Crystal record: BeMgCd2TeSe3 (Cm)

This crystal was derived from BeCd3Te4 (P-43m; itself a constructed crystal) by replacing 33.3% of the Cd by Mg in an ordered pattern, then replacing 75% of the Te by Se in an ordered pattern.

Our DFT code relaxed the cell in r2SCAN, with our DFT code's soft PAW datasets, plane waves to 500 eV, Gaussian smearing of 0.02 eV. That geometry also served for the hybrid HSE06 (VASP). A copy was also relaxed with PBEsol (our DFT code).

Computing times, on virtual CPUs of a shared Intel Xeon server
Method | k-points | One run
r2SCAN (our DFT code) | 5×4×4 | 2.5 min on 1 CPU
PBEsol (our DFT code) | 5×4×4 | 92 s on 1 CPU
r2SCAN-L (VASP) | 5×4×4 | not given
HSE06 (VASP) | 3×3×3 | not given
One run is the wall time to compute the 8-atom cell from scratch, at fixed geometry with those k-points, plus any analysis of its bands, orbitals and charges, which differs between methods.

Spin-orbit coupling is left out of the properties listed below, though the crystal holds Te.

The crystal is monoclinic (Cm). Its primitive cell in extended XYZ format, in Å:
8
Lattice="0.0257 -0.0257 5.9462 -5.9613 0.03 -0.0261 0.03 -5.9613 0.0261" pbc="T T T"
Be -5.887 -0.044 0.029
Mg -3.047 -2.884 0.058
Cd -5.909 -2.915 2.899
Cd -3.016 -0.023 2.899
Se -1.339 -1.376 1.308
Se -4.555 -4.592 1.308
Se -4.559 -1.373 4.627
Te -1.328 -4.603 4.659

Property | r2SCAN | HSE06 | PBEsol
Band gap (eV) | 1.73 | 2.12 | 1.21
Formation energy (eV/atom) | −0.847 | n/a | −0.663
Volume per atom (Å³) | 26.41 | n/a | 25.83
Mean static permittivity | 9.2 | n/a | n/a
Bulk modulus (GPa) | n/a | n/a | 52
Harmonic-mean electron mass (m_e) | 0.171 | n/a | 0.136

In r2SCAN the gap is direct; the valence edge is mainly Se p and Te p; the conduction edge is mainly Cd s and Se s.

At 0 K, r2SCAN finds no imaginary vibration at the zone centre. Its r2SCAN energy of mixing from BeMgCd2Te4 and BeMgCd2Se4 in the P-42m structure is +15 meV/atom.